Relaxed structures: Pbcn Mo2C(111) on Fm-3m TiC(100)

2 cells of Mo2C(111) on 10 of TiC(100), with [10-1] along [01-3]; the film is strained by +0.1% and −4.8% in the plane and +2.4% along its normal. The learned potential PET-MAD placed the film on the substrate, for up to three pairs of terminations. DFT then relaxed up to 6 Å on each side of the interface, with the rest of the substrate held and the rest of the film rigid, and the same atoms of each slab alone.

The strained slab of Pbcn Mo2C(111) alone (32 C and 64 Mo atoms), relaxed in r2SCAN+rVV10:
96
Lattice="3.0589 6.1178 0 -12.2356 6.1178 0 0 0 25.6" pbc="T T F"
C -5.153 2.98 7.105
C -9.742 9.098 7.105
Mo -6.917 4.155 7.173
Mo 0.73 4.155 7.173
C -7.622 6.073 7.215
C 0.025 6.073 7.215
Mo -10.749 7.317 7.386
Mo -3.102 7.317 7.386
Mo -4.142 4.656 7.742
Mo -8.731 10.774 7.742
Mo -3.526 1.809 7.928
C -2.394 3.558 7.909
Mo -8.115 7.927 7.928
C -6.982 9.675 7.909
C -0.285 0.534 7.978
C -4.874 6.652 7.978
Mo -9.176 5.371 8.434
Mo -1.529 5.371 8.434
Mo -0.774 2.477 8.602
Mo -5.362 8.595 8.602
Mo -6.422 5.852 9.09
Mo 1.226 5.852 9.09
Mo -5.72 3.064 9.366
Mo -10.308 9.182 9.366
Mo -11.421 6.523 9.94
Mo -3.773 6.523 9.94
Mo -3.046 3.665 10.124
Mo -7.634 9.783 10.124
C 0.267 2.361 10.409
C -9.685 5.434 10.443
C -2.038 5.434 10.443
C -4.321 8.479 10.409
Mo -8.616 7.197 10.637
Mo -0.968 7.197 10.637
Mo -8.01 4.292 10.979
Mo -0.363 4.292 10.979
C -4.67 3.012 11.201
C -6.959 6.062 11.158
C 0.689 6.062 11.158
C -9.258 9.13 11.201
Mo -1.382 1.725 11.488
Mo -5.97 7.843 11.488
Mo -5.287 4.952 11.712
Mo 2.36 4.952 11.712
Mo -10.89 8.352 12.207
Mo -3.243 8.352 12.207
Mo -10.198 5.612 12.478
Mo -2.551 5.612 12.478
Mo -3.613 2.92 13.018
Mo -8.201 9.037 13.018
Mo -7.491 6.15 13.212
Mo 0.156 6.15 13.212
C -1.915 1.799 13.511
C -4.188 4.863 13.502
C -6.503 7.917 13.511
C -8.776 10.98 13.502
Mo -0.866 3.559 13.718
Mo -5.454 9.677 13.718
Mo -0.239 0.665 14.066
Mo -4.827 6.783 14.066
C 0.803 2.429 14.274
C -9.147 5.483 14.262
C -1.5 5.483 14.262
C -3.786 8.546 14.274
Mo -5.827 4.185 14.569
Mo 1.82 4.185 14.569
Mo -9.722 7.442 14.742
Mo -2.075 7.442 14.742
Mo -3.118 4.777 15.329
Mo -7.706 10.895 15.329
Mo -2.395 2.003 15.56
Mo -6.983 8.121 15.56
Mo -8.05 5.384 16.04
Mo -0.403 5.384 16.04
Mo 0.306 2.441 16.333
Mo -4.282 8.559 16.333
C -8.623 7.355 16.537
C -0.976 7.355 16.537
C -6.378 4.247 16.663
C 1.269 4.246 16.663
Mo -5.299 6.032 16.854
Mo 2.349 6.032 16.854
Mo -4.648 3.193 17.002
Mo -9.236 9.311 17.002
Mo -10.326 6.656 17.41
Mo -2.679 6.656 17.41
C -1.26 1.845 17.547
C -5.848 7.963 17.547
C -3.681 4.907 17.574
C -8.27 11.024 17.574
Mo -1.899 3.834 17.7
Mo -6.487 9.951 17.7
Mo -7.496 7.061 18.176
Mo 0.151 7.061 18.176
Mo -7.257 4.61 18.471
Mo 0.391 4.61 18.471
